Relaxed point defects in HfTi2N4 (Cmcm)

Each is one defect in a periodic cell, named by the atoms that it adds and removes. Nearby atoms may have rearranged, and its site needn't be the most stable one. Unless it was free, the lattice is the bulk crystal's, which may come from another functional.

One interstitial N atom (Hf10N41Ti20), relaxed in r2SCAN with the lattice free:
71
Lattice="7.4127 -4.8868 0 14.8254 0 0 0 0 10.0469" pbc="T T T"
N 13.348 -4.873 0
N 19.29 -4.873 0
Ti 16.319 -1.339 0.533
Ti 4.458 -1.278 0.714
Ti 13.355 -1.278 0.714
Ti 7.433 -1.22 0.68
Ti 10.38 -1.22 0.68
N 14.763 -2.664 1.141
N 17.875 -2.664 1.141
N 5.945 -2.594 1.2
N 8.906 -2.592 1.19
N 11.867 -2.594 1.2
Hf 13.35 -3.751 2.523
Hf 19.288 -3.751 2.523
Hf 16.319 -3.713 2.523
Hf 7.374 -3.528 2.523
Hf 10.438 -3.528 2.523
N 16.319 -1.46 2.523
N 7.428 -0.379 2.523
N 10.385 -0.379 2.523
N 4.362 -0.333 2.523
N 13.451 -0.333 2.523
N 1.494 -0.234 2.523
N 5.945 -2.594 3.845
N 11.867 -2.594 3.845
N 14.763 -2.664 3.905
N 17.875 -2.664 3.905
N 8.906 -2.592 3.856
Ti 4.458 -1.278 4.332
Ti 13.355 -1.278 4.332
Ti 7.433 -1.22 4.366
Ti 10.38 -1.22 4.366
Ti 16.319 -1.339 4.513
N 13.348 -4.873 5.046
N 19.29 -4.873 5.046
N 16.319 -4.875 5.054
N 2.971 -0.019 5.121
N 14.842 -0.019 5.121
Ti 5.964 -3.601 5.761
Ti 8.906 -3.593 5.759
Ti 11.848 -3.601 5.761
Ti 14.794 -3.594 5.778
Ti 17.844 -3.594 5.778
N 16.319 -2.253 6.248
N 4.471 -2.244 6.237
N 7.423 -2.243 6.23
N 10.39 -2.243 6.23
N 13.341 -2.244 6.237
N 11.891 -4.466 7.546
N 14.833 -4.491 7.546
N 17.805 -4.491 7.546
N 20.748 -4.466 7.546
N 8.906 -4.448 7.546
Hf 2.986 -1.086 7.546
Hf 5.942 -1.146 7.546
Hf 8.906 -1.136 7.546
Hf 11.87 -1.146 7.546
Hf 14.827 -1.086 7.546
N 16.319 -2.253 8.845
N 4.471 -2.244 8.856
N 7.423 -2.243 8.863
N 10.39 -2.243 8.863
N 13.341 -2.244 8.856
Ti 5.964 -3.601 9.332
Ti 8.906 -3.593 9.334
Ti 11.848 -3.601 9.332
Ti 14.794 -3.594 9.315
Ti 17.844 -3.594 9.315
N 16.319 -4.875 10.038
N 2.971 -0.019 9.972
N 14.842 -0.019 9.972
